Relaxed structures: Ga2Te5

A uniaxial stress strained Ga2Te5 along [100]. Positive strain is tensile. The atoms and the rest of the lattice relaxed, so that the only stress is the imposed one.

Ga2Te5 (Cmc21), -0.8% uniaxial strain along [100], relaxed in HSE06+D3 (VASP):
{"group": "Cmc2_1", "cell": {"a": 4.115, "b": 16.208, "c": 13.62}, "sites": [["Ga", "4a", 0, 0.0033, 0.9962], ["Ga", "4a", 0, 0.3866, 0.6517], ["Te", "4a", 0, 0.0145, 0.1931], ["Te", "4a", 0, 0.1438, 0.4265], ["Te", "4a", 0, 0.2399, 0.7235], ["Te", "4a", 0, 0.3082, 0.0757], ["Te", "4a", 0, 0.3977, 0.4547]]}

Ga2Te5 (Cmc21), -0.8% uniaxial strain along [100], relaxed in rev-vdW-DF2 (VASP):
{"group": "Cmc2_1", "cell": {"a": 4.171, "b": 15.993, "c": 13.406}, "sites": [["Ga", "4a", 0, 0.0037, 0.9927], ["Ga", "4a", 0, 0.3871, 0.6539], ["Te", "4a", 0, 0.0112, 0.1953], ["Te", "4a", 0, 0.1474, 0.4203], ["Te", "4a", 0, 0.2372, 0.7314], ["Te", "4a", 0, 0.3081, 0.0767], ["Te", "4a", 0, 0.3946, 0.4511]]}

Ga2Te5 (Cmc21), -0.8% uniaxial strain along [100], relaxed in r2SCAN+D3(BJ) (VASP):
{"group": "Cmc2_1", "cell": {"a": 4.133, "b": 16.131, "c": 13.537}, "sites": [["Ga", "4a", 0, 0.0039, 0.9952], ["Ga", "4a", 0, 0.3874, 0.6521], ["Te", "4a", 0, 0.0133, 0.1934], ["Te", "4a", 0, 0.1438, 0.4244], ["Te", "4a", 0, 0.2404, 0.7267], ["Te", "4a", 0, 0.3079, 0.0763], ["Te", "4a", 0, 0.3969, 0.4533]]}

Ga2Te5 (Cmc21), +0.8% uniaxial strain along [100], relaxed in HSE06+D3 (VASP):
{"group": "Cmc2_1", "cell": {"a": 4.182, "b": 16.121, "c": 13.614}, "sites": [["Ga", "4a", 0, 0.002, 0.9964], ["Ga", "4a", 0, 0.3871, 0.6515], ["Te", "4a", 0, 0.015, 0.1931], ["Te", "4a", 0, 0.1462, 0.4274], ["Te", "4a", 0, 0.2393, 0.7227], ["Te", "4a", 0, 0.3073, 0.0757], ["Te", "4a", 0, 0.3999, 0.4547]]}

Ga2Te5 (Cmc21), +0.8% uniaxial strain along [100], relaxed in rev-vdW-DF2 (VASP):
{"group": "Cmc2_1", "cell": {"a": 4.238, "b": 15.894, "c": 13.36}, "sites": [["Ga", "4a", 0, 0.0029, 0.9924], ["Ga", "4a", 0, 0.3872, 0.6538], ["Te", "4a", 0, 0.0121, 0.1955], ["Te", "4a", 0, 0.1496, 0.421], ["Te", "4a", 0, 0.2362, 0.7312], ["Te", "4a", 0, 0.3076, 0.0771], ["Te", "4a", 0, 0.3962, 0.4504]]}

Ga2Te5 (Cmc21), +0.8% uniaxial strain along [100], relaxed in r2SCAN+D3(BJ) (VASP):
{"group": "Cmc2_1", "cell": {"a": 4.2, "b": 16.02, "c": 13.496}, "sites": [["Ga", "4a", 0, 0.0027, 0.995], ["Ga", "4a", 0, 0.3876, 0.6521], ["Te", "4a", 0, 0.014, 0.1936], ["Te", "4a", 0, 0.1463, 0.4249], ["Te", "4a", 0, 0.2394, 0.7264], ["Te", "4a", 0, 0.3073, 0.0764], ["Te", "4a", 0, 0.3989, 0.453]]}

Ga2Te5 (Cmc21), +1.6% uniaxial strain along [100], relaxed in HSE06+D3 (VASP):
{"group": "Cmc2_1", "cell": {"a": 4.215, "b": 16.074, "c": 13.604}, "sites": [["Ga", "4a", 0, 0.0023, 0.9964], ["Ga", "4a", 0, 0.3864, 0.6513], ["Te", "4a", 0, 0.0163, 0.193], ["Te", "4a", 0, 0.1466, 0.4279], ["Te", "4a", 0, 0.2381, 0.7225], ["Te", "4a", 0, 0.3078, 0.0759], ["Te", "4a", 0, 0.4001, 0.4545]]}

Ga2Te5 (Cmc21), +1.6% uniaxial strain along [100], relaxed in rev-vdW-DF2 (VASP):
{"group": "Cmc2_1", "cell": {"a": 4.272, "b": 15.843, "c": 13.33}, "sites": [["Ga", "4a", 0, 0.0023, 0.9922], ["Ga", "4a", 0, 0.3873, 0.6538], ["Te", "4a", 0, 0.0125, 0.1957], ["Te", "4a", 0, 0.1509, 0.4212], ["Te", "4a", 0, 0.2357, 0.7312], ["Te", "4a", 0, 0.3073, 0.0772], ["Te", "4a", 0, 0.3973, 0.4501]]}

Ga2Te5 (Cmc21), +1.6% uniaxial strain along [100], relaxed in r2SCAN+D3(BJ) (VASP):
{"group": "Cmc2_1", "cell": {"a": 4.233, "b": 15.965, "c": 13.47}, "sites": [["Ga", "4a", 0, 0.0033, 0.9946], ["Ga", "4a", 0, 0.3871, 0.6521], ["Te", "4a", 0, 0.0149, 0.1934], ["Te", "4a", 0, 0.1467, 0.4254], ["Te", "4a", 0, 0.2384, 0.7265], ["Te", "4a", 0, 0.3077, 0.0767], ["Te", "4a", 0, 0.3988, 0.4526]]}

Ga2Te5 (Cmc21), +1.6% uniaxial strain along [100], other dimensions held, relaxed in HSE06+D3 (VASP):
{"group": "Cmc2_1", "cell": {"a": 4.215, "b": 16.145, "c": 13.6}, "sites": [["Ga", "4a", 0, 0.0019, 0.9965], ["Ga", "4a", 0, 0.3869, 0.6512], ["Te", "4a", 0, 0.0162, 0.1931], ["Te", "4a", 0, 0.1464, 0.4281], ["Te", "4a", 0, 0.2392, 0.7222], ["Te", "4a", 0, 0.3073, 0.0759], ["Te", "4a", 0, 0.4009, 0.4544]]}

Ga2Te5 (Cmc21), +1.6% uniaxial strain along [100], other dimensions held, relaxed in rev-vdW-DF2 (VASP):
{"group": "Cmc2_1", "cell": {"a": 4.272, "b": 15.946, "c": 13.388}, "sites": [["Ga", "4a", 0, 0.0027, 0.9927], ["Ga", "4a", 0, 0.3873, 0.6535], ["Te", "4a", 0, 0.013, 0.1953], ["Te", "4a", 0, 0.1498, 0.4221], ["Te", "4a", 0, 0.2365, 0.7301], ["Te", "4a", 0, 0.3074, 0.0771], ["Te", "4a", 0, 0.3974, 0.4506]]}

Ga2Te5 (Cmc21), +1.6% uniaxial strain along [100], other dimensions held, relaxed in r2SCAN+D3(BJ) (VASP):
{"group": "Cmc2_1", "cell": {"a": 4.233, "b": 16.078, "c": 13.522}, "sites": [["Ga", "4a", 0, 0.0022, 0.9955], ["Ga", "4a", 0, 0.3879, 0.6517], ["Te", "4a", 0, 0.0147, 0.1935], ["Te", "4a", 0, 0.1466, 0.4259], ["Te", "4a", 0, 0.2399, 0.7253], ["Te", "4a", 0, 0.3069, 0.0764], ["Te", "4a", 0, 0.4004, 0.4531]]}
